Relaxed structures: Pm-3m Ti3AlC(100) on P4/mmm SrNb4O6(001)

1 cell of Ti3AlC(100) on 1 of SrNb4O6(001), with [001] along [100]; the film is strained by +0.0% and +0.0% in the plane and +0.2% along its normal. The learned potential PET-MAD placed the film on the substrate, for up to three pairs of terminations. DFT then relaxed up to 6 Å on each side of the interface, with the rest of the substrate held and the rest of the film rigid, and the same atoms of each slab alone.

The interface (3 Al, 3 C, 8 Nb, 12 O, 2 Sr and 9 Ti atoms), relaxed in r2SCAN+rVV10:
37
Lattice="4.162 0 0 0 4.162 0 0 0 40.32" pbc="T T F"
O 2.052 2.064 6.79
Sr 0.02 0.005 7.142
Nb 2.083 2.08 8.732
O 4.159 2.083 8.731
O 2.088 4.158 8.731
O 2.071 2.074 10.682
Sr 0.006 0.004 10.907
O 2.081 0 12.622
O 0 2.081 12.622
Nb 2.081 2.081 12.8
Nb 2.081 0 14.746
Nb 0 2.081 14.746
O 0 0 14.837
O 0.001 2.082 16.882
O 2.079 4.162 16.882
Nb 2.082 2.08 16.967
Nb 0.003 2.08 18.998
O 0.004 4.161 19.033
Nb 2.084 4.161 18.998
O 0.003 2.08 21.109
Nb 2.084 2.08 21.13
O 2.085 4.161 21.109
Ti 0.004 2.079 23.143
Ti 2.085 4.161 23.143
C 2.085 2.08 23.267
Ti 2.086 2.079 25.313
Al 0.005 4.16 25.28
Ti 0.005 2.079 27.394
C 2.086 2.079 27.393
Ti 2.087 4.16 27.395
Al 0.004 0 29.472
Ti 2.088 2.078 29.48
Ti 0.002 2.076 31.546
Ti 2.09 4.159 31.545
C 2.083 2.078 31.555
Al 0.007 4.161 33.487
Ti 2.086 2.078 33.57

The slab of P4/mmm SrNb4O6(001) alone (8 Nb, 12 O and 2 Sr atoms), relaxed in r2SCAN+rVV10:
22
Lattice="4.162 0 0 0 4.162 0 0 0 28" pbc="T T F"
O 2.052 2.064 6.841
Sr 0.02 0.005 7.192
Nb 2.083 2.08 8.782
O 4.159 2.083 8.782
O 2.088 4.158 8.781
O 2.071 2.074 10.733
Sr 0.006 0.004 10.958
O 2.081 0 12.672
O 0 2.081 12.672
Nb 2.081 2.081 12.85
Nb 2.081 0 14.797
Nb 0 2.081 14.797
O 0 0 14.888
O 2.08 0 16.911
Nb 2.081 2.081 16.919
O 4.162 2.081 16.912
O 0 0 18.951
Nb 0 2.081 19.083
Nb 2.081 4.161 19.083
Nb 2.082 2.081 21.008
O 2.08 0 21.115
O 0 2.082 21.115

The strained slab of Pm-3m Ti3AlC(100) alone (3 Al, 3 C and 9 Ti atoms), relaxed in r2SCAN+rVV10:
15
Lattice="4.162 0 0 0 4.162 0 0 0 24" pbc="T T F"
C 2.09 2.076 6.72
Ti 0.009 2.076 7.008
Ti 2.09 4.157 7.008
Al 0.009 4.157 8.938
Ti 2.09 2.076 8.951
Ti 0.008 2.076 11.036
C 2.089 2.077 11.032
Ti 2.09 4.157 11.036
Ti 2.092 2.075 13.126
Al 0.007 4.159 13.118
Ti 0.005 2.073 15.192
C 2.087 2.075 15.201
Ti 2.094 4.156 15.191
Al 0.011 4.158 17.133
Ti 2.09 2.075 17.215

The interface (3 Al, 3 C, 8 Nb, 12 O, 2 Sr and 9 Ti atoms), relaxed in r2SCAN+rVV10:
37
Lattice="4.162 0 0 0 4.162 0 0 0 40.32" pbc="T T F"
O 2.052 2.064 6.796
Sr 0.02 0.005 7.147
Nb 2.083 2.08 8.737
O 4.159 2.083 8.737
O 2.088 4.158 8.736
O 2.071 2.074 10.688
Sr 0.006 0.004 10.913
O 2.081 0 12.627
O 0 2.081 12.627
Nb 2.081 2.081 12.805
O 0 0 14.843
Nb 2.081 0 14.752
Nb 0 2.081 14.752
O 0 2.083 16.882
Nb 2.081 2.08 16.911
O 2.079 4.161 16.873
O 0 4.161 18.942
Nb 0.002 2.08 19.018
Nb 2.082 4.159 18.994
Nb 2.082 2.081 21.027
O 2.083 0.001 21.068
O 0.001 2.081 21.095
Ti 2.083 0 23.062
Al 0.002 2.081 23.097
Ti 0.002 0 25.011
Ti 2.083 2.081 25.004
C 2.083 0 25.133
Al 0.002 2.081 27.172
Ti 2.083 4.162 27.176
C 2.081 0.001 29.272
Ti 2.086 2.082 29.261
Ti 0 4.16 29.262
Ti 2.083 0.002 31.328
Al 0.003 2.084 31.357
Ti 0.003 0.002 33.254
Ti 2.083 2.081 33.254
C 2.084 0.001 33.542

The strained slab of Pm-3m Ti3AlC(100) alone (3 Al, 3 C and 9 Ti atoms), relaxed in r2SCAN+rVV10:
15
Lattice="4.162 0 0 0 4.162 0 0 0 24" pbc="T T F"
Ti 2.085 4.161 6.724
Al 0.004 2.081 6.825
Ti 2.085 2.08 8.768
Ti 0.003 4.161 8.768
C 2.084 4.161 8.772
Ti 2.086 4.161 10.848
Al 0.003 2.08 10.864
C 2.082 0 12.945
Ti 2.087 2.081 12.935
Ti 0.001 4.16 12.936
Ti 2.084 0.001 15.002
Al 0.004 2.084 15.03
Ti 0.004 0.001 16.927
Ti 2.084 2.08 16.928
C 2.086 0 17.216
